Relaxed structures from a DFT study of RuCl2(CO) adsorbed on Ru(0001) precovered with 5.9 N per nm²

They can include metastable forms and reference structures, such as a clean host or a free molecule. Learned potentials proposed many of the starting structures, and made any amorphous part.

A slab (CCl2N6ORu65), relaxed in rev-vdW-DF2 with the first 32 atoms held:
75
Lattice="10.8425 0 0 -5.4212 9.3898 0 0 0 22.5" pbc="T T F"
Ru 0 1.565 6
Ru 2.711 1.565 6
Ru 5.421 1.565 6
Ru 8.132 1.565 6
Ru -1.355 3.912 6
Ru 1.355 3.912 6
Ru 4.066 3.912 6
Ru 6.777 3.912 6
Ru -2.711 6.26 6
Ru 0 6.26 6
Ru 2.711 6.26 6
Ru 5.421 6.26 6
Ru -4.066 8.607 6
Ru -1.355 8.607 6
Ru 1.355 8.607 6
Ru 4.066 8.607 6
Ru 1.355 0.783 8.138
Ru 4.066 0.783 8.138
Ru 6.777 0.783 8.138
Ru 9.487 0.783 8.138
Ru 0 3.13 8.138
Ru 2.711 3.13 8.138
Ru 5.421 3.13 8.138
Ru 8.132 3.13 8.138
Ru -1.355 5.477 8.138
Ru 1.355 5.477 8.138
Ru 4.066 5.477 8.138
Ru 6.777 5.477 8.138
Ru -2.711 7.825 8.138
Ru 0 7.825 8.138
Ru 2.711 7.825 8.138
Ru 5.421 7.825 8.138
Ru 5.425 6.221 10.232
Ru 0.008 1.559 10.307
Ru 2.725 1.573 10.263
Ru 5.431 1.559 10.293
Ru 8.153 1.575 10.267
Ru -1.37 3.915 10.314
Ru 1.383 3.923 10.288
Ru 4.045 3.918 10.308
Ru 6.806 3.917 10.271
Ru -2.719 6.247 10.3
Ru 2.695 6.244 10.3
Ru 0.011 6.258 10.252
Ru -4.045 8.62 10.253
Ru -1.347 8.614 10.296
Ru 1.345 8.608 10.288
Ru 4.047 8.628 10.259
Ru 5.412 7.871 12.219
Ru 1.301 0.705 12.428
Ru 6.726 0.73 12.392
Ru 9.556 0.736 12.432
Ru 4.134 0.754 12.398
Ru -0.042 3.116 12.406
Ru 5.38 3.12 12.392
Ru -1.417 5.485 12.399
Ru 4.028 5.504 12.394
Ru -2.734 7.814 12.355
Ru 2.703 7.815 12.356
Ru -0.017 7.905 12.379
Ru 2.737 3.141 12.474
Ru 8.154 3.139 12.477
Ru 1.375 5.511 12.468
Ru 6.773 5.516 12.45
N 2.765 1.477 13.475
N 8.128 1.474 13.474
N 1.268 3.879 13.511
N 6.689 3.891 13.512
N -0.095 6.346 13.471
N 5.351 6.432 13.551
Ru 5.384 8.337 14.654
Cl -3.118 7.958 14.773
Cl 3.043 7.971 14.776
C -0.033 0.659 15.428
O -0.039 1.694 15.939

A slab (CCl2N6ORu65), relaxed in rev-vdW-DF2 with the first 32 atoms held:
75
Lattice="10.8425 0 0 -5.4212 9.3898 0 0 0 22.5" pbc="T T F"
Ru 0 1.565 6
Ru 2.711 1.565 6
Ru 5.421 1.565 6
Ru 8.132 1.565 6
Ru -1.355 3.912 6
Ru 1.355 3.912 6
Ru 4.066 3.912 6
Ru 6.777 3.912 6
Ru -2.711 6.26 6
Ru 0 6.26 6
Ru 2.711 6.26 6
Ru 5.421 6.26 6
Ru -4.066 8.607 6
Ru -1.355 8.607 6
Ru 1.355 8.607 6
Ru 4.066 8.607 6
Ru 1.355 0.783 8.138
Ru 4.066 0.783 8.138
Ru 6.777 0.783 8.138
Ru 9.487 0.783 8.138
Ru 0 3.13 8.138
Ru 2.711 3.13 8.138
Ru 5.421 3.13 8.138
Ru 8.132 3.13 8.138
Ru -1.355 5.477 8.138
Ru 1.355 5.477 8.138
Ru 4.066 5.477 8.138
Ru 6.777 5.477 8.138
Ru -2.711 7.825 8.138
Ru 0 7.825 8.138
Ru 2.711 7.825 8.138
Ru 5.421 7.825 8.138
Ru 5.429 6.221 10.223
Ru 5.416 1.539 10.278
Ru 0.007 1.561 10.295
Ru 2.708 1.56 10.264
Ru 8.127 1.566 10.28
Ru -1.371 3.935 10.279
Ru 1.361 3.926 10.296
Ru 4.054 3.92 10.291
Ru 6.799 3.914 10.294
Ru -2.703 6.241 10.305
Ru 2.729 6.246 10.295
Ru -0.006 6.265 10.253
Ru -4.055 8.62 10.261
Ru -1.346 8.626 10.296
Ru 1.341 8.624 10.301
Ru 4.059 8.604 10.255
Ru 5.427 7.859 12.241
Ru 9.557 0.71 12.397
Ru 1.283 0.751 12.418
Ru 6.78 0.754 12.45
Ru 0.043 3.122 12.388
Ru 2.683 3.217 12.412
Ru 5.437 3.179 12.395
Ru 4.037 5.446 12.416
Ru 1.454 5.471 12.396
Ru 6.792 5.468 12.404
Ru -2.703 7.825 12.362
Ru 2.724 7.828 12.352
Ru 0.01 7.87 12.378
Ru 4.045 0.76 12.472
Ru 8.125 3.156 12.473
Ru -1.375 5.52 12.462
N 8.212 1.496 13.502
N 2.601 1.646 13.482
N 5.419 1.661 13.501
N -1.251 3.894 13.508
N 0.108 6.343 13.474
N 5.428 6.329 13.529
Ru 5.436 8.209 14.684
Cl -3.052 7.921 14.776
Cl 3.086 7.882 14.777
C 0.009 0.536 15.437
O 0.005 1.575 15.941

A slab (CCl2N6ORu65), relaxed in rev-vdW-DF2 with the first 32 atoms held:
75
Lattice="10.8425 0 0 -5.4212 9.3898 0 0 0 22.5" pbc="T T F"
Ru 0 1.565 6
Ru 2.711 1.565 6
Ru 5.421 1.565 6
Ru 8.132 1.565 6
Ru -1.355 3.912 6
Ru 1.355 3.912 6
Ru 4.066 3.912 6
Ru 6.777 3.912 6
Ru -2.711 6.26 6
Ru 0 6.26 6
Ru 2.711 6.26 6
Ru 5.421 6.26 6
Ru -4.066 8.607 6
Ru -1.355 8.607 6
Ru 1.355 8.607 6
Ru 4.066 8.607 6
Ru 1.355 0.783 8.138
Ru 4.066 0.783 8.138
Ru 6.777 0.783 8.138
Ru 9.487 0.783 8.138
Ru 0 3.13 8.138
Ru 2.711 3.13 8.138
Ru 5.421 3.13 8.138
Ru 8.132 3.13 8.138
Ru -1.355 5.477 8.138
Ru 1.355 5.477 8.138
Ru 4.066 5.477 8.138
Ru 6.777 5.477 8.138
Ru -2.711 7.825 8.138
Ru 0 7.825 8.138
Ru 2.711 7.825 8.138
Ru 5.421 7.825 8.138
Ru 5.393 1.574 10.242
Ru 1.355 8.586 10.245
Ru 0.011 1.576 10.271
Ru 2.701 1.576 10.279
Ru 8.174 1.57 10.25
Ru -1.343 3.905 10.3
Ru 1.35 3.917 10.251
Ru 4.08 3.906 10.279
Ru 6.777 3.921 10.293
Ru 5.442 6.248 10.263
Ru -2.72 6.257 10.262
Ru 0.004 6.267 10.26
Ru 2.705 6.287 10.311
Ru -4.076 8.583 10.307
Ru -1.354 8.613 10.297
Ru 4.047 8.606 10.273
Ru 6.765 0.856 12.256
Ru 1.399 0.74 12.383
Ru 4.013 0.803 12.415
Ru 9.489 0.799 12.441
Ru 2.793 3.138 12.386
Ru 5.422 3.065 12.354
Ru 8.128 3.088 12.36
Ru 4.034 5.442 12.38
Ru -1.295 5.471 12.378
Ru 1.36 5.529 12.394
Ru -0.01 7.823 12.396
Ru -2.693 7.859 12.407
Ru 0 3.175 12.463
Ru 6.79 5.416 12.46
Ru 2.638 7.85 12.514
Ru 5.4 7.803 12.478
N 0.103 1.543 13.502
N 1.495 3.992 13.482
N 5.359 6.14 13.514
N -2.603 6.264 13.472
N 4.052 8.618 13.573
N 1.175 8.822 13.568
Ru 5.776 1.345 14.576
Cl 7.864 2.489 14.735
Cl 3.716 0.182 14.768
C 4.985 2.9 15.216
O 4.502 3.826 15.712

A slab (N6Ru64), relaxed in rev-vdW-DF2 with the first 32 atoms held:
70
Lattice="10.8425 0 0 -5.4212 9.3898 0 0 0 22.5" pbc="T T F"
Ru 0 1.565 6
Ru 2.711 1.565 6
Ru 5.421 1.565 6
Ru 8.132 1.565 6
Ru -1.355 3.912 6
Ru 1.355 3.912 6
Ru 4.066 3.912 6
Ru 6.777 3.912 6
Ru -2.711 6.26 6
Ru 0 6.26 6
Ru 2.711 6.26 6
Ru 5.421 6.26 6
Ru -4.066 8.607 6
Ru -1.355 8.607 6
Ru 1.355 8.607 6
Ru 4.066 8.607 6
Ru 1.355 0.783 8.138
Ru 4.066 0.783 8.138
Ru 6.777 0.783 8.138
Ru 9.487 0.783 8.138
Ru 0 3.13 8.138
Ru 2.711 3.13 8.138
Ru 5.421 3.13 8.138
Ru 8.132 3.13 8.138
Ru -1.355 5.477 8.138
Ru 1.355 5.477 8.138
Ru 4.066 5.477 8.138
Ru 6.777 5.477 8.138
Ru -2.711 7.825 8.138
Ru 0 7.825 8.138
Ru 2.711 7.825 8.138
Ru 5.421 7.825 8.138
Ru 0.005 1.56 10.286
Ru 2.734 1.575 10.251
Ru 5.426 1.56 10.286
Ru 8.155 1.575 10.251
Ru -1.374 3.911 10.309
Ru 1.384 3.922 10.28
Ru 4.047 3.911 10.309
Ru 6.805 3.922 10.28
Ru -2.725 6.25 10.296
Ru 0.011 6.255 10.253
Ru 2.697 6.25 10.296
Ru 5.432 6.255 10.253
Ru -4.072 8.606 10.279
Ru -1.341 8.618 10.291
Ru 1.349 8.606 10.278
Ru 4.08 8.618 10.291
Ru -2.722 7.819 12.312
Ru 2.699 7.819 12.312
Ru 1.31 0.718 12.388
Ru 4.136 0.745 12.406
Ru 6.732 0.718 12.388
Ru 9.557 0.745 12.406
Ru -0.035 3.109 12.392
Ru 5.386 3.109 12.392
Ru -1.413 5.489 12.395
Ru 4.008 5.489 12.395
Ru -0.01 7.902 12.383
Ru 5.411 7.902 12.384
Ru 2.74 3.124 12.483
Ru 8.161 3.124 12.483
Ru 1.373 5.51 12.47
Ru 6.795 5.51 12.47
N 2.732 1.416 13.484
N 8.153 1.416 13.484
N 1.275 3.868 13.512
N 6.696 3.868 13.512
N -0.105 6.35 13.48
N 5.316 6.349 13.48
